Relaxed surfaces of GaTa4Te4Se4 (F-43m)

Miller indices refer to the conventional cell with roughly a = 11.0 Å. A slab's termination, or an adsorbate's site, needn't be the most stable one. Unless it was free, the lattice is the bulk crystal's, which may come from another functional.

A (100) slab (2 Ga, 8 Se, 8 Ta and 8 Te atoms, net moment 1.9 μB), relaxed in r2SCAN:
26
Lattice="7.7518 0 0 0 7.7518 0 0 0 23.3635" pbc="T T F"
Te 2.169 0 7.301
Te 5.582 0 7.301
Se 2.011 3.876 7.521
Se 5.741 3.876 7.521
Ta 3.876 2.228 8.108
Ta 3.876 5.524 8.108
Ga 0 0 8.809
Ta 2.419 3.876 10.079
Ta 5.333 3.876 10.079
Te 0 2.11 10.378
Te 0 5.641 10.378
Se 3.876 1.814 10.526
Se 3.876 5.938 10.526
Se 2.062 0 12.837
Se 5.69 0 12.837
Te 1.766 3.876 12.985
Te 5.986 3.876 12.985
Ta 0 1.457 13.284
Ta 0 6.295 13.284
Ga 3.876 3.876 14.555
Ta 1.648 0 15.256
Ta 6.104 0 15.256
Se 0 1.865 15.843
Se 0 5.887 15.843
Te 3.876 1.706 16.062
Te 3.876 6.045 16.062

A (100) slab with H2O added as an adsorbate (2 Ga, 2 H, 1 O, 8 Se, 8 Ta and 8 Te atoms, net moment 1.9 μB), relaxed in r2SCAN with the first 13 atoms held:
29
Lattice="7.7518 0 0 0 7.7518 0 0 0 23.3635" pbc="T T F"
Te 2.169 0 6.051
Te 5.582 0 6.051
Se 2.011 3.876 6.271
Se 5.741 3.876 6.271
Ta 3.876 2.228 6.858
Ta 3.876 5.524 6.858
Ga 0 0 7.559
Ta 2.419 3.876 8.829
Ta 5.333 3.876 8.829
Te 0 2.11 9.128
Te 0 5.641 9.128
Se 3.876 1.814 9.276
Se 3.876 5.938 9.276
Se 2.059 0 11.577
Se 5.684 0 11.693
Te 1.755 3.876 11.713
Te 5.986 3.876 11.736
Ta 7.748 1.454 12.047
Ta 7.748 6.298 12.047
Ga 3.859 3.876 13.262
Ta 1.68 0 13.996
Ta 6.203 0 14.142
Se 0.086 1.91 14.574
Se 0.086 5.842 14.574
Te 3.874 1.731 14.771
Te 3.874 6.021 14.771
O 6.147 0 16.505
H 5.617 0.768 16.766
H 5.617 6.984 16.766
